Relaxed structures: I41/amd ZrSiO4(100) on Imma Ca3GeO(110)

2 cells of ZrSiO4(100) on 2 of Ca3GeO(110), with [010] along [001]; the film is strained by +1.0% and −4.0% in the plane and +1.5% along its normal. The learned potential PET-MAD placed the film on the substrate, for up to three pairs of terminations. DFT then relaxed up to 6 Å on each side of the interface, with the rest of the substrate held and the rest of the film rigid, and the same atoms of each slab alone.

The interface (54 Ca, 18 Ge, 114 O, 24 Si and 24 Zr atoms), relaxed in r2SCAN+rVV10:
234
Lattice="-3.3475 5.7697 0 -9.9448 -5.7697 0 0 0 57.6" pbc="T T F"
O -3.311 5.613 6.996
Ca -2.651 3.784 7.732
Ca -8.615 -4.565 7.932
Ca -1.782 0.26 7.902
Ca -8.481 0.918 8.013
Ca -5.13 1.256 8.104
Ge -6.911 3.677 8.14
Ge -9.687 -1.805 8.173
Ca -6.562 -1.841 8.279
O -3.294 1.864 9.193
O -6.657 -3.849 9.334
Ca -11.454 -3.15 10.618
Ca -10.179 -0.079 10.607
Ge -6.633 0.027 10.717
Ca -3.532 -0.044 10.652
Ca -4.834 3.106 10.713
Ca -8.207 -2.819 10.824
Ca -8.189 2.637 10.777
Ge -3.358 5.761 10.759
O -9.972 -1.925 12.085
O -3.315 -1.906 12.08
Ca -11.768 -1.043 13.286
Ca -5.122 -1.043 13.286
Ge -6.63 -3.837 13.405
Ca -8.443 -0.712 13.405
Ca -1.797 -0.712 13.405
Ge -3.332 1.933 13.405
Ca -9.804 -3.76 13.523
Ca -6.505 2.01 13.523
O -9.941 -5.768 14.76
O -6.642 0.002 14.76
Ca -6.78 -2.005 15.996
Ca -3.481 3.764 15.996
Ge -9.953 -1.929 16.115
Ca -11.488 0.716 16.115
Ca -4.842 0.716 16.115
Ge -6.655 3.841 16.115
Ca -8.163 1.048 16.233
Ca -1.517 1.048 16.233
O -6.627 -3.845 17.47
O -3.328 1.925 17.47
Ca -8.438 -2.967 18.707
Ca -5.139 2.802 18.707
Ge -9.947 -5.761 18.825
Ca -11.759 -2.636 18.825
Ca -5.113 -2.636 18.825
Ge -6.648 0.009 18.825
Ca -9.822 0.086 18.944
Ca -3.175 0.086 18.944
O -9.959 -1.922 20.18
O -3.312 -1.922 20.18
Ca -10.096 -3.929 21.417
Ca -6.797 1.84 21.417
Ca -8.158 -1.208 21.535
Ge -9.971 1.917 21.535
Ge -3.325 1.917 21.535
Ca -4.859 4.562 21.535
Ca -11.48 -0.876 21.654
Ca -4.833 -0.876 21.654
O -9.943 -5.769 22.89
O -6.644 0.001 22.89
Ca -8.455 0.878 24.127
Ca -1.809 0.878 24.127
Ca -8.43 -4.56 24.245
Ge -9.964 -1.915 24.245
Ge -3.318 -1.915 24.245
Ca -5.131 1.21 24.245
Ca -6.492 -1.838 24.364
Ca -3.193 3.931 24.364
O -6.644 -3.852 25.546
O -3.341 1.927 25.605
Ca -10.226 -0.076 26.783
Ca -3.565 -0.078 26.876
Ge -6.585 0.014 26.899
Ca -8.167 -2.807 26.954
Ca -1.546 2.632 26.988
Ca -8.181 2.667 26.995
Ge -3.359 5.754 27.048
Ca -4.865 2.993 27.074
O -9.95 -1.969 28.227
O -6.646 3.844 28.408
Ca -8.438 -0.63 29.179
Ge -9.872 1.892 29.375
Ge -3.119 2.106 29.541
Ca -1.917 -0.654 29.583
Ca -9.518 -3.76 29.766
Ca -11.536 -1.126 29.751
Ca -6.389 1.773 29.845
Ca -5.266 -1.294 29.905
O -7.295 -0.553 30.907
O -9.821 -2.031 31.331
O -12.199 0.414 31.439
O -4.978 0.725 31.439
O -7.107 3.317 31.413
O -2.453 -0.336 32.295
Zr -3.266 1.734 32.396
O -2.259 3.738 32.547
O -7.563 -3.19 32.65
Si -10.674 -2.577 32.622
Zr -8.152 -1.112 32.621
O -9.646 0.454 32.634
Si -11.169 0.992 32.588
O -1.02 1.594 32.558
Si -6.185 3.878 32.631
Zr -8.68 2.419 32.745
O -4.663 3.346 32.709
Si -5.734 0.272 32.791
Zr -3.66 5.314 32.844
O -5.945 -1.333 32.888
O -7.203 0.92 32.989
O -9.837 -2.077 33.883
O -12 0.488 33.9
O -4.681 0.788 33.885
O -7.034 3.506 33.925
O -7.875 -0.949 34.803
O -2.844 1.975 34.756
O -8.983 2.277 34.807
O -4.048 5.198 34.82
O -10.402 -3.824 36.026
O -8.03 -3.464 36.039
Zr -9.438 -1.84 36.007
O -11.654 -1.689 36.016
O -5.435 -0.94 35.999
Si -6.952 -0.399 36.009
O -10.143 0.185 36.045
Zr -4.436 1.057 35.99
O -6.664 1.188 35.981
Si -9.866 1.766 36.047
Si -1.979 2.488 36.001
O -5.165 3.072 36.03
Zr -7.379 3.215 36.029
O -3.061 -0.572 36.072
Zr -12.337 0.338 36.052
Si -4.91 4.649 36.073
O -7.822 -0.909 37.262
O -2.85 1.976 37.262
O -8.962 2.298 37.261
O -3.99 5.183 37.261
O -9.773 -2.033 38.136
O -11.987 0.537 38.139
O -4.801 0.852 38.136
O -7.014 3.421 38.139
O -7.477 -3.129 39.376
Si -10.661 -2.55 39.375
O -5.963 -1.251 39.379
Zr -8.178 -1.107 39.377
O -2.504 -0.245 39.376
Si -5.688 0.335 39.375
O -9.585 0.506 39.373
O -7.2 0.882 39.375
Si -11.097 1.054 39.376
O -0.99 1.634 39.379
Zr -3.206 1.778 39.377
Zr -8.609 2.497 39.376
O -4.613 3.391 39.373
O -2.228 3.767 39.375
Si -6.125 3.939 39.376
Zr -3.636 5.382 39.376
O -9.775 -2.029 40.614
O -11.982 0.534 40.615
O -4.803 0.856 40.614
O -7.01 3.419 40.615
O -7.827 -0.906 41.492
O -2.854 1.979 41.492
O -8.961 2.294 41.489
O -3.988 5.179 41.489
O -10.398 -3.821 42.726
O -8.013 -3.446 42.728
Zr -9.421 -1.83 42.729
O -11.637 -1.687 42.729
O -5.425 -0.937 42.726
O -3.04 -0.561 42.728
Si -6.937 -0.388 42.73
O -10.123 0.192 42.733
Zr -12.338 0.335 42.73
Zr -4.449 1.055 42.729
O -6.664 1.198 42.729
Si -9.848 1.777 42.728
Si -1.965 2.497 42.73
O -5.15 3.076 42.733
Zr -7.366 3.22 42.73
Si -4.876 4.662 42.728
O -7.822 -0.909 43.968
O -2.85 1.976 43.968
O -8.962 2.298 43.967
O -3.99 5.183 43.967
O -9.773 -2.033 44.843
O -11.987 0.537 44.845
O -4.801 0.852 44.843
O -7.014 3.421 44.845
O -7.481 -3.133 46.077
Si -10.659 -2.549 46.074
O -5.958 -1.248 46.078
Zr -8.164 -1.099 46.085
O -2.508 -0.249 46.077
Si -5.687 0.336 46.074
O -9.588 0.501 46.075
O -7.197 0.887 46.075
Si -11.099 1.051 46.077
O -0.986 1.637 46.078
Zr -3.191 1.786 46.085
Zr -8.623 2.489 46.084
O -4.615 3.386 46.075
O -2.225 3.771 46.075
Si -6.126 3.936 46.077
Zr -3.651 5.374 46.084
O -9.758 -2.023 47.307
O -12.001 0.528 47.309
O -4.786 0.861 47.307
O -7.028 3.412 47.309
O -7.779 -0.879 48.184
O -2.807 2.006 48.184
O -9.004 2.263 48.184
O -4.031 5.148 48.184
Zr -9.389 -1.815 49.368
Zr -12.369 0.313 49.37
Zr -4.416 1.07 49.368
Zr -7.396 3.198 49.37
Si -6.976 -0.416 49.547
Si -9.808 1.797 49.545
Si -2.003 2.469 49.547
Si -4.836 4.682 49.545
O -10.391 -3.785 49.558
O -8.017 -3.486 49.554
O -11.597 -1.707 49.558
O -5.418 -0.9 49.558
O -3.044 -0.601 49.554
O -10.161 0.205 49.559
O -6.625 1.178 49.558
O -5.188 3.09 49.559
O -7.994 -1.006 50.631
O -3.022 1.879 50.631
O -8.791 2.388 50.631
O -3.818 5.273 50.631

The strained slab of I41/amd ZrSiO4(100) alone (96 O, 24 Si and 24 Zr atoms), relaxed in r2SCAN+rVV10:
144
Lattice="-3.3475 5.7697 0 -9.9448 -5.7697 0 0 0 33.6" pbc="T T F"
O -9.604 -1.936 7.227
O -12.162 0.437 7.227
O -4.631 0.949 7.227
O -7.189 3.322 7.227
O -7.438 -3.149 8.3
Si -10.626 -2.528 8.309
O -6.008 -1.234 8.3
O -2.465 -0.264 8.3
Si -5.654 0.357 8.309
O -9.582 0.548 8.299
O -7.211 0.838 8.299
Si -11.14 1.03 8.309
O -1.036 1.651 8.3
O -4.61 3.433 8.299
O -2.239 3.723 8.299
Si -6.167 3.915 8.309
Zr -8.21 -1.126 8.482
Zr -3.237 1.759 8.482
Zr -8.584 2.512 8.482
Zr -3.612 5.397 8.482
O -9.825 -2.062 9.668
O -11.941 0.564 9.668
O -4.853 0.823 9.668
O -6.969 3.449 9.668
O -7.848 -0.914 10.546
O -2.876 1.97 10.546
O -8.946 2.303 10.545
O -3.974 5.188 10.545
O -10.405 -3.825 11.772
O -8.015 -3.441 11.773
Zr -9.44 -1.838 11.768
O -11.645 -1.691 11.775
O -5.433 -0.94 11.772
O -3.042 -0.556 11.773
Si -6.943 -0.39 11.777
O -10.122 0.195 11.776
Zr -12.327 0.343 11.768
Zr -4.468 1.046 11.768
O -6.673 1.194 11.775
Si -9.852 1.78 11.776
Si -1.971 2.494 11.777
O -5.15 3.08 11.776
Zr -7.355 3.227 11.768
Si -4.879 4.664 11.776
O -7.827 -0.909 13.009
O -2.855 1.976 13.009
O -8.967 2.298 13.008
O -3.995 5.183 13.008
O -9.778 -2.033 13.884
O -11.992 0.537 13.887
O -4.806 0.852 13.884
O -7.019 3.422 13.887
O -7.482 -3.129 15.124
Si -10.665 -2.55 15.123
O -5.968 -1.25 15.127
Zr -8.183 -1.107 15.124
O -2.509 -0.244 15.124
Si -5.693 0.335 15.123
O -9.59 0.506 15.12
O -7.205 0.882 15.123
Si -11.102 1.054 15.124
O -0.995 1.634 15.127
Zr -3.21 1.778 15.124
Zr -8.614 2.497 15.123
O -4.618 3.391 15.12
O -2.233 3.767 15.123
Si -6.129 3.939 15.124
Zr -3.641 5.382 15.123
O -9.78 -2.029 16.361
O -11.987 0.534 16.362
O -4.807 0.856 16.361
O -7.015 3.419 16.362
O -7.832 -0.906 17.24
O -2.859 1.979 17.24
O -8.966 2.295 17.237
O -3.993 5.18 17.237
O -10.402 -3.821 18.474
O -8.018 -3.445 18.476
Zr -9.426 -1.83 18.476
O -11.642 -1.687 18.477
O -5.43 -0.936 18.474
O -3.045 -0.56 18.476
Si -6.942 -0.388 18.477
O -10.128 0.192 18.48
Zr -12.343 0.336 18.477
Zr -4.454 1.055 18.476
O -6.669 1.198 18.477
Si -9.853 1.777 18.476
Si -1.97 2.497 18.477
O -5.155 3.077 18.48
Zr -7.37 3.221 18.477
Si -4.881 4.662 18.476
O -7.827 -0.909 19.715
O -2.855 1.976 19.715
O -8.967 2.298 19.714
O -3.995 5.183 19.714
O -9.778 -2.033 20.59
O -11.992 0.537 20.593
O -4.806 0.852 20.59
O -7.019 3.422 20.593
O -7.486 -3.133 21.825
Si -10.664 -2.549 21.822
O -5.963 -1.248 21.826
Zr -8.168 -1.099 21.832
O -2.513 -0.248 21.825
Si -5.692 0.336 21.822
O -9.593 0.502 21.823
O -7.202 0.887 21.823
Si -11.104 1.052 21.824
O -0.99 1.637 21.826
Zr -3.196 1.786 21.832
Zr -8.628 2.49 21.832
O -4.62 3.386 21.823
O -2.23 3.772 21.823
Si -6.131 3.937 21.824
Zr -3.656 5.374 21.832
O -9.763 -2.023 23.054
O -12.005 0.528 23.056
O -4.791 0.862 23.054
O -7.033 3.413 23.056
O -7.784 -0.879 23.932
O -2.812 2.006 23.932
O -9.009 2.264 23.931
O -4.036 5.149 23.931
Zr -9.394 -1.815 25.116
Zr -12.374 0.313 25.118
Zr -4.421 1.07 25.116
Zr -7.401 3.198 25.118
O -10.396 -3.784 25.306
O -8.022 -3.486 25.302
O -11.602 -1.707 25.305
O -5.423 -0.9 25.306
O -3.049 -0.601 25.302
Si -6.981 -0.415 25.295
O -10.165 0.206 25.306
O -6.629 1.178 25.305
Si -9.813 1.797 25.293
Si -2.008 2.47 25.295
O -5.193 3.09 25.306
Si -4.841 4.682 25.293
O -7.999 -1.006 26.379
O -3.027 1.879 26.379
O -8.796 2.388 26.379
O -3.823 5.273 26.379

The interface (54 Ca, 18 Ge, 114 O, 24 Si and 24 Zr atoms), relaxed in r2SCAN+rVV10:
234
Lattice="-3.3475 5.7697 0 -9.9448 -5.7697 0 0 0 60.48" pbc="T T F"
Ge -9.963 -1.896 7.736
Ca -2.88 3.487 7.67
Ca -8.518 -4.513 7.786
Ca -7.123 -1.424 7.947
O -6.804 -3.586 8.973
O -3.251 1.999 9.144
Ca -3.367 -0.02 9.983
Ca -10 -0.093 10.051
Ca -11.312 -3.203 10.241
Ca -8.254 2.61 10.251
Ge -3.311 5.631 10.294
Ge -6.574 0.044 10.442
Ca -4.757 2.848 10.526
Ca -8.107 -2.813 10.633
O -6.659 3.83 11.569
O -9.931 -1.913 11.713
Ca -11.752 -1.048 12.853
Ca -5.073 -1.013 12.863
Ca -8.447 -0.686 13.042
Ca -1.778 -0.712 12.956
Ca -9.804 -3.76 13.129
Ge -9.962 1.93 13.061
Ge -3.303 1.899 13.085
Ca -6.505 2.01 13.129
O -9.941 -5.768 14.366
O -6.642 0.002 14.366
Ca -6.78 -2.005 15.602
Ca -3.481 3.764 15.602
Ge -9.953 -1.929 15.721
Ca -11.488 0.716 15.721
Ca -4.842 0.716 15.721
Ge -6.655 3.841 15.721
Ca -8.163 1.048 15.839
Ca -1.517 1.048 15.839
O -6.627 -3.845 17.076
O -3.328 1.925 17.076
Ca -8.438 -2.967 18.313
Ca -5.139 2.802 18.313
Ge -9.947 -5.761 18.431
Ca -11.759 -2.636 18.431
Ca -5.113 -2.636 18.431
Ge -6.648 0.009 18.431
Ca -9.822 0.086 18.55
Ca -3.175 0.086 18.55
O -9.959 -1.922 19.786
O -3.312 -1.922 19.786
Ca -10.096 -3.929 21.023
Ca -6.797 1.84 21.023
Ca -8.158 -1.208 21.141
Ge -9.971 1.917 21.141
Ge -3.325 1.917 21.141
Ca -4.859 4.562 21.141
Ca -11.48 -0.876 21.26
Ca -4.833 -0.876 21.26
O -9.943 -5.769 22.496
O -6.644 0.001 22.496
Ca -8.455 0.878 23.733
Ca -1.809 0.878 23.733
Ca -8.43 -4.56 23.852
Ge -9.964 -1.915 23.852
Ge -3.318 -1.915 23.852
Ca -5.131 1.21 23.852
Ca -6.492 -1.838 23.97
Ca -3.193 3.931 23.97
O -6.629 -3.846 25.207
O -3.33 1.924 25.207
Ca -10.096 -0.081 26.436
Ca -3.364 -0.121 26.37
Ge -6.665 0.004 26.509
Ge -0.023 0.008 26.501
Ca -8.186 2.639 26.554
Ca -1.549 2.663 26.607
Ca -8.21 -2.842 26.695
Ca -4.883 2.888 26.727
O -6.671 3.833 27.884
O -9.943 -1.893 28.001
Ca -5.123 -0.952 28.948
Ca -11.818 -0.917 29.073
Ge -6.699 -3.824 29.156
Ca -8.343 -0.646 29.245
Ge -3.314 2.032 29.227
Ca -1.845 -0.708 29.276
Ca -9.885 -3.848 29.555
Ca -6.689 2.013 29.606
O -3.392 5.675 30.408
O -6.421 -0.09 30.532
Ca -6.428 -2.121 31.671
Ca -4.417 0.783 31.686
Ge -3.382 -1.951 31.912
Ca -3.764 4.231 32
O -5.997 -3.099 33.606
O -8.343 -0.66 33.599
O -3.407 2.327 33.553
O -0.859 -0.117 33.717
Zr -4.309 -2.128 34.491
O -5.772 -0.431 34.468
O -11.959 -1.327 34.558
O -10.765 -3.411 34.695
Si -7.339 -0.013 34.694
Si -2.368 2.849 34.701
O -8.412 -3.141 34.766
Si -6.845 -3.607 34.858
Zr -9.747 -1.451 34.912
Si -1.893 -0.633 34.857
O -3.4 -0.064 34.877
O -10.514 0.563 34.869
O -7.054 1.58 34.85
Zr -9.356 -5.061 34.984
Zr -4.866 1.528 34.992
O -5.484 3.538 34.967
O -8.087 -0.561 36.049
O -6.051 -3.049 36.117
O -1.008 -0.144 36.142
O -3.159 2.454 36.061
O -8.988 -4.828 37.002
O -4.043 -1.92 36.956
O -10.12 -1.618 36.959
O -5.119 1.246 37.001
Zr -5.583 -2.841 38.148
Si -8.07 -4.294 38.226
O -7.83 -2.711 38.214
Si -10.999 -2.127 38.218
Si -3.136 -1.42 38.176
O -6.314 -0.829 38.239
Zr -8.495 -0.685 38.201
Zr -0.646 0.023 38.241
O -2.839 0.174 38.22
Si -6.035 0.747 38.235
O -9.919 0.91 38.193
O -7.54 1.29 38.194
O -1.328 2.06 38.212
Zr -3.529 2.203 38.211
O -4.955 3.809 38.198
O -2.566 4.189 38.212
O -8.968 -4.814 39.445
O -3.995 -1.929 39.445
O -10.108 -1.607 39.444
O -5.136 1.278 39.444
O -5.946 -3.053 40.32
O -8.16 -0.484 40.322
O -0.974 -0.168 40.32
O -3.187 2.401 40.322
Zr -9.324 -5.012 41.56
Si -6.834 -3.57 41.559
O -10.731 -3.399 41.556
O -8.346 -3.023 41.558
Zr -4.351 -2.127 41.56
Zr -9.754 -1.408 41.559
O -11.97 -1.265 41.559
Si -1.861 -0.686 41.559
O -5.758 -0.514 41.556
O -3.373 -0.138 41.558
Si -7.27 0.034 41.56
O -10.456 0.614 41.563
Zr -4.782 1.477 41.559
O -6.997 1.62 41.559
Si -2.298 2.919 41.56
O -5.483 3.499 41.563
O -5.948 -3.049 42.797
O -8.155 -0.487 42.798
O -0.976 -0.165 42.797
O -3.183 2.398 42.798
O -8.972 -4.811 43.676
O -4 -1.926 43.676
O -10.106 -1.611 43.673
O -5.134 1.274 43.673
Si -8.082 -4.293 44.913
Zr -5.594 -2.85 44.912
O -7.81 -2.707 44.913
Si -10.994 -2.128 44.912
Si -3.11 -1.409 44.913
O -6.296 -0.829 44.916
Zr -8.511 -0.685 44.913
Zr -0.622 0.034 44.912
O -2.837 0.178 44.913
Si -6.021 0.757 44.912
O -9.918 0.928 44.909
O -7.533 1.304 44.911
O -1.323 2.056 44.916
Zr -3.539 2.2 44.913
O -4.946 3.813 44.909
O -2.561 4.189 44.911
O -8.968 -4.814 46.151
O -3.995 -1.929 46.151
O -10.108 -1.607 46.15
O -5.136 1.278 46.15
O -5.946 -3.053 47.026
O -8.16 -0.484 47.029
O -0.974 -0.168 47.026
O -3.187 2.401 47.029
Zr -9.309 -5.004 48.268
Si -6.832 -3.569 48.258
O -10.733 -3.404 48.258
O -8.343 -3.019 48.258
Zr -4.337 -2.119 48.268
Zr -9.769 -1.416 48.267
O -11.974 -1.269 48.261
Si -1.86 -0.684 48.258
O -5.761 -0.519 48.258
O -3.37 -0.134 48.258
Si -7.272 0.031 48.26
O -10.451 0.616 48.262
Zr -4.796 1.469 48.267
O -7.001 1.616 48.261
Si -2.299 2.916 48.26
O -5.478 3.501 48.262
O -5.931 -3.044 49.49
O -8.174 -0.493 49.492
O -0.959 -0.159 49.49
O -3.201 2.392 49.492
O -8.925 -4.784 50.368
O -3.953 -1.899 50.368
O -10.149 -1.642 50.367
O -5.177 1.243 50.367
Zr -5.562 -2.835 51.552
Zr -8.542 -0.707 51.554
Zr -0.59 0.049 51.552
Zr -3.57 2.178 51.554
Si -8.121 -4.321 51.73
O -7.77 -2.728 51.741
Si -10.954 -2.108 51.728
Si -3.149 -1.436 51.73
O -6.334 -0.815 51.742
O -2.798 0.157 51.741
Si -5.981 0.777 51.728
O -9.911 0.965 51.741
O -7.537 1.263 51.738
O -1.361 2.07 51.742
O -4.939 3.85 51.741
O -2.565 4.148 51.738
O -9.14 -4.911 52.815
O -4.168 -2.026 52.815
O -9.936 -1.517 52.815
O -4.964 1.368 52.815
